Relaxed structures: Im-3m V(110) on P63mc GaN(10-10)

11 cells of V(110) on 4 of GaN(10-10), with [3-3-1] along [1-210]; the film is strained by −0.6% and −3.8% in the plane and +3.0% along its normal. The learned potential PET-MAD placed the film on the substrate, for up to three pairs of terminations. DFT then relaxed up to 6 Å on each side of the interface, with the rest of the substrate held and the rest of the film rigid, and the same atoms of each slab alone.

The interface (Ga56N56V66), relaxed in r2SCAN+rVV10:
178
Lattice="6.3647 0 0 0 10.3655 0 0 0 43.2" pbc="T T F"
N 0.001 3.224 6.507
N 3.183 3.224 6.507
N 0.001 8.407 6.507
N 3.183 8.407 6.507
Ga 3.181 5.015 6.771
Ga 6.364 5.015 6.771
Ga 3.181 10.198 6.771
Ga 6.364 10.198 6.771
Ga 1.593 2.605 7.312
Ga 4.775 2.605 7.312
Ga 1.593 7.788 7.312
Ga 4.775 7.788 7.312
N 1.591 0.658 7.386
N 4.773 0.658 7.386
N 1.591 5.841 7.386
N 4.773 5.841 7.386
N 1.592 3.223 9.232
N 4.774 3.223 9.232
N 1.592 8.406 9.232
N 4.774 8.406 9.232
Ga 1.59 5.163 9.286
Ga 4.773 5.163 9.286
Ga 1.59 10.346 9.286
Ga 4.773 10.346 9.286
N 3.181 0.646 10.15
N 6.363 0.646 10.15
Ga 0.001 2.606 10.14
Ga 3.184 2.606 10.14
N 3.181 5.829 10.15
N 6.363 5.829 10.15
Ga 0.001 7.788 10.14
Ga 3.184 7.788 10.14
Ga 0 0 11.988
Ga 3.182 0 11.988
N 0 3.23 11.988
N 3.182 3.23 11.988
Ga 0 5.183 11.988
Ga 3.182 5.183 11.988
N 0 8.413 11.988
N 3.182 8.413 11.988
N 1.591 0.639 12.907
N 4.774 0.639 12.907
Ga 1.591 2.591 12.907
Ga 4.774 2.591 12.907
N 1.591 5.822 12.907
N 4.774 5.822 12.907
Ga 1.591 7.774 12.907
Ga 4.774 7.774 12.907
Ga 1.591 0 14.744
Ga 4.774 0 14.744
N 1.591 3.23 14.744
N 4.774 3.23 14.744
Ga 1.591 5.183 14.744
Ga 4.774 5.183 14.744
N 1.591 8.413 14.744
N 4.774 8.413 14.744
N 0 0.639 15.663
N 3.182 0.639 15.663
Ga 0 2.591 15.663
Ga 3.182 2.591 15.663
N 0 5.822 15.663
N 3.182 5.822 15.663
Ga 0 7.774 15.663
Ga 3.182 7.774 15.663
Ga 0 0 17.5
Ga 3.182 0 17.5
N 0 3.23 17.5
N 3.182 3.23 17.5
Ga 0 5.183 17.5
Ga 3.182 5.183 17.5
N 0 8.413 17.5
N 3.182 8.413 17.5
N 1.591 0.639 18.419
N 4.774 0.639 18.419
Ga 1.591 2.591 18.419
Ga 4.774 2.591 18.419
N 1.591 5.822 18.419
N 4.774 5.822 18.419
Ga 1.591 7.774 18.419
Ga 4.774 7.774 18.419
N 1.586 3.228 20.236
N 4.766 3.228 20.237
Ga 1.595 5.179 20.244
N 1.595 8.424 20.233
N 4.772 8.426 20.231
Ga 1.589 0.001 20.275
Ga 4.763 0.005 20.287
Ga 4.773 5.182 20.258
Ga 3.175 2.585 21.146
Ga 6.357 2.593 21.146
Ga 3.187 7.787 21.146
Ga 6.364 7.779 21.129
N 0.004 0.645 21.226
N 0.014 5.828 21.159
N 3.175 5.838 21.155
N 3.162 0.637 21.253
N 6.343 3.248 22.94
N 3.167 3.261 22.929
N 6.361 8.435 22.922
Ga 0.021 5.206 22.999
Ga 3.17 5.204 22.993
N 3.191 8.421 22.96
Ga 6.357 0.017 23.077
Ga 3.162 10.354 23.129
N 4.778 5.834 23.836
Ga 1.567 7.855 23.911
Ga 4.741 2.724 23.978
Ga 1.575 2.825 23.953
N 1.616 5.788 24.041
Ga 4.797 7.826 23.975
N 4.761 0.656 24.056
N 1.542 0.531 24.36
V 4.882 5.69 25.743
V 6.05 0.099 25.872
V 3.875 0.973 25.891
V 0.991 4.834 25.91
V 2.459 6.607 25.967
V 1.931 9.46 26.006
V 3.291 3.702 26.13
V 1.528 1.83 26.155
V 0.116 7.688 26.216
V 5.713 2.969 26.347
V 4.143 8.56 26.354
V 2.873 5.208 28.131
V 0.548 6.177 28.136
V 1.744 0.495 28.212
V 5.847 1.449 28.197
V 3.522 2.405 28.174
V 1.258 3.374 28.246
V 5.253 4.317 28.191
V 4.529 7.071 28.201
V 2.206 8.016 28.214
V 6.306 9 28.179
V 4.001 9.972 28.222
V 6.059 0.023 30.345
V 3.777 0.99 30.335
V 3.194 3.807 30.343
V 4.901 5.685 30.339
V 0.238 7.563 30.341
V 1.463 1.929 30.372
V 5.545 2.866 30.383
V 0.851 4.76 30.37
V 2.586 6.617 30.365
V 4.275 8.507 30.388
V 1.992 9.447 30.355
V 1.725 0.5 32.545
V 5.776 1.442 32.545
V 3.461 2.384 32.545
V 1.147 3.327 32.545
V 5.197 4.269 32.545
V 2.882 5.211 32.545
V 0.568 6.154 32.545
V 4.618 7.096 32.545
V 2.304 8.038 32.545
V 6.354 8.98 32.545
V 4.04 9.923 32.545
V 6.066 0.024 34.72
V 3.752 0.967 34.72
V 1.437 1.909 34.72
V 5.487 2.851 34.72
V 3.173 3.794 34.72
V 0.859 4.736 34.72
V 4.909 5.678 34.72
V 2.594 6.621 34.72
V 0.28 7.563 34.72
V 4.33 8.505 34.72
V 2.016 9.447 34.72
V 1.728 0.494 36.755
V 5.778 1.436 36.755
V 3.463 2.378 36.755
V 1.149 3.321 36.755
V 5.199 4.263 36.755
V 2.885 5.205 36.755
V 0.57 6.148 36.755
V 4.621 7.09 36.755
V 2.306 8.032 36.755
V 6.357 8.975 36.755
V 4.042 9.917 36.755

The strained slab of Im-3m V(110) alone (V66), relaxed in r2SCAN+rVV10:
66
Lattice="6.3647 0 0 0 10.3655 0 0 0 24" pbc="T T F"
V 6.063 0.017 6.662
V 3.747 0.96 6.662
V 1.434 1.902 6.661
V 5.484 2.845 6.662
V 3.169 3.787 6.662
V 0.854 4.729 6.662
V 4.905 5.671 6.662
V 2.589 6.614 6.662
V 0.276 7.556 6.661
V 4.326 8.498 6.662
V 2.01 9.441 6.662
V 1.722 0.489 8.733
V 5.773 1.432 8.733
V 3.458 2.374 8.733
V 1.144 3.316 8.734
V 5.194 4.258 8.734
V 2.879 5.201 8.734
V 0.565 6.143 8.734
V 4.615 7.085 8.733
V 2.3 8.028 8.733
V 6.351 8.97 8.733
V 4.037 9.912 8.733
V 6.061 0.019 10.888
V 3.747 0.961 10.888
V 1.432 1.904 10.888
V 5.483 2.846 10.888
V 3.168 3.788 10.888
V 0.854 4.73 10.888
V 4.904 5.673 10.888
V 2.589 6.615 10.888
V 0.275 7.557 10.888
V 4.325 8.5 10.888
V 2.011 9.442 10.888
V 1.722 0.49 13.077
V 5.772 1.432 13.077
V 3.458 2.374 13.077
V 1.143 3.317 13.077
V 5.193 4.259 13.077
V 2.879 5.201 13.077
V 0.565 6.144 13.077
V 4.615 7.086 13.077
V 2.3 8.028 13.077
V 6.351 8.97 13.077
V 4.036 9.913 13.077
V 6.063 0.014 15.251
V 3.748 0.957 15.251
V 1.434 1.899 15.251
V 5.484 2.841 15.251
V 3.169 3.784 15.251
V 0.855 4.726 15.251
V 4.905 5.668 15.251
V 2.591 6.61 15.251
V 0.276 7.553 15.251
V 4.327 8.495 15.251
V 2.012 9.438 15.251
V 1.724 0.484 17.287
V 5.774 1.426 17.287
V 3.46 2.368 17.287
V 1.145 3.311 17.287
V 5.196 4.253 17.287
V 2.881 5.195 17.287
V 0.567 6.138 17.287
V 4.617 7.08 17.287
V 2.303 8.022 17.287
V 6.353 8.965 17.287
V 4.038 9.907 17.287
